Relaxed point defects in Ni2SiO4 (Pnma)

Each is one defect in a periodic cell, named by the atoms that it adds and removes. Nearby atoms may have rearranged, and its site needn't be the most stable one. Unless it was free, the lattice is the bulk crystal's, which may come from another functional.

One O vacancy (Ni32O63Si16), relaxed in r2SCAN+U:
111
Lattice="0 -5.9202 -9.4704 0 0 18.9407 -10.1395 11.8405 9.4704" pbc="T T T"
Si -0.804 -4.441 -6.714
O -1.592 -3.146 -6.03
O -0.948 -4.441 -3.626
Ni -5.061 0.001 -2.366
Ni -2.29 -1.484 -2.332
Si -0.95 -4.44 -2.008
O -1.647 -3.138 -1.291
O -6.711 2.781 -1.068
O -4.497 1.48 -1.022
Si -6.012 1.48 -0.345
Ni -2.753 1.48 0.057
O -0.94 -4.441 1.102
O -3.406 -0.181 1.077
O -0.555 -1.486 1.337
O -6.012 1.48 1.272
O -8.492 5.755 1.31
Ni -2.286 -1.473 2.412
Ni -5.064 0 2.368
Ni -5.064 2.96 2.369
Si -0.948 -4.441 2.719
O -1.646 -3.138 3.438
O -1.593 0.184 3.441
O -4.116 4.44 3.467
O -4.501 1.48 3.706
O -6.714 2.782 3.668
O -6.746 6.104 3.664
Si -6.015 1.48 4.389
Ni -0.001 -2.948 4.735
Ni -7.366 4.44 4.699
Ni -10.115 5.994 4.71
Ni -10.115 8.806 4.711
Ni -2.753 1.479 4.755
Si -4.109 4.438 5.084
O -0.942 -4.441 5.832
O -3.41 -0.175 5.802
O -3.41 3.134 5.801
O -5.623 4.442 5.765
O -6.013 1.48 6.006
O -8.485 5.759 6.025
O -0.555 -1.458 6.059
Ni -2.29 -1.477 7.138
Ni -5.065 0.001 7.106
Ni -5.065 2.958 7.106
Ni -7.834 7.4 7.072
Si -0.947 -4.441 7.45
O -9.574 7.4 8.137
O -1.642 -3.138 8.174
O -1.647 0.177 8.179
O -4.113 4.439 8.204
O -4.51 1.48 8.449
O -6.718 2.782 8.402
O -6.711 6.098 8.403
O -9.187 10.354 8.365
Si -6.026 1.48 9.13
Ni -7.362 4.44 9.429
Ni -2.773 1.48 9.515
Ni -10.134 5.919 9.474
Ni -10.134 8.88 9.474
Si -4.107 4.439 9.822
O -3.414 -0.177 10.548
O -3.414 3.137 10.548
O -5.624 4.442 10.498
O -0.906 -4.441 10.59
O -6.031 1.48 10.746
O -0.555 -1.475 10.807
O -8.476 5.732 10.773
O -8.476 9.068 10.773
Si -9.185 10.364 11.494
Ni -5.081 2.958 11.836
Ni -7.837 7.4 11.805
Ni -2.286 -1.489 11.882
O -1.646 0.177 12.909
O -4.116 4.439 12.937
O -9.574 7.4 12.871
O -6.746 2.775 13.135
O -6.714 6.098 13.138
O -9.189 10.383 13.111
O -4.522 1.48 13.178
Si -6.036 1.48 13.857
Ni -0.001 -0.013 14.205
Ni -2.774 1.479 14.241
Ni -7.366 4.44 14.17
Si -4.109 4.441 14.555
O -5.623 4.438 15.235
O -3.409 -0.18 15.277
O -3.409 3.139 15.277
O -0.555 -1.502 15.529
O -6.013 1.48 15.475
O -8.484 5.73 15.501
O -8.484 9.07 15.501
Si -9.187 10.375 16.216
Ni -7.842 7.4 16.532
Ni -5.061 2.958 16.575
O -1.642 0.177 17.644
O -9.572 7.4 17.598
O -4.113 4.44 17.674
O -9.187 10.366 17.836
O -6.718 6.097 17.872
Ni -7.362 4.439 18.899
Ni -10.136 5.922 18.941
Ni -10.136 8.878 18.941
Si -4.107 4.44 19.293
O -3.406 3.14 20.017
O -5.624 4.438 19.969
O -8.493 9.043 20.251
Si -9.185 10.355 20.964
Ni -5.081 5.922 21.306
Ni -7.922 7.399 21.302
O -9.189 10.337 22.581
O -8.485 9.041 24.966
Si -9.187 10.345 25.686
